Relaxed structures from a DFT study of gaseous ZrCp; name: (cyclopentadienyl)zirconium

They can include metastable forms and fragments. An ion may have rearranged or come apart. Learned potentials proposed many of the starting structures.

The neutral form of ZrCp (5 C, 5 H and 1 Zr atoms, quartet), relaxed in ωB97X-D3(BJ):
11
pbc="F F F"
Zr -0.363 -1.79 0.525
C 0.03 0.519 1.106
C 1.161 0.075 0.373
C 0.737 -0.227 -0.948
C -0.656 0.031 -1.031
C -1.093 0.492 0.239
H 0.025 0.826 2.141
H 2.169 -0.016 0.752
H 1.365 -0.587 -1.749
H -1.274 -0.098 -1.907
H -2.102 0.775 0.498

The cation of ZrCp (5 C, 5 H and 1 Zr atoms, charge +1, triplet), relaxed in ωB97X-D3(BJ):
11
pbc="F F F"
Zr -0.322 -1.805 0.489
C 0.029 0.529 1.101
C 1.157 0.071 0.377
C 0.73 -0.25 -0.942
C -0.668 0.011 -1.019
C -1.091 0.492 0.244
H 0.025 0.845 2.136
H 2.168 0.009 0.753
H 1.363 -0.576 -1.755
H -1.291 -0.101 -1.896
H -2.1 0.777 0.51

The anion of ZrCp (5 C, 5 H and 1 Zr atoms, charge -1, triplet), relaxed in ωB97X-D3(BJ):
11
pbc="F F F"
Zr -0.354 -1.82 0.537
C 0.033 0.53 1.103
C 1.165 0.092 0.365
C 0.737 -0.214 -0.954
C -0.659 0.035 -1.031
C -1.094 0.494 0.24
H 0.028 0.825 2.142
H 2.172 -0.003 0.744
H 1.361 -0.584 -1.754
H -1.283 -0.112 -1.901
H -2.107 0.758 0.507
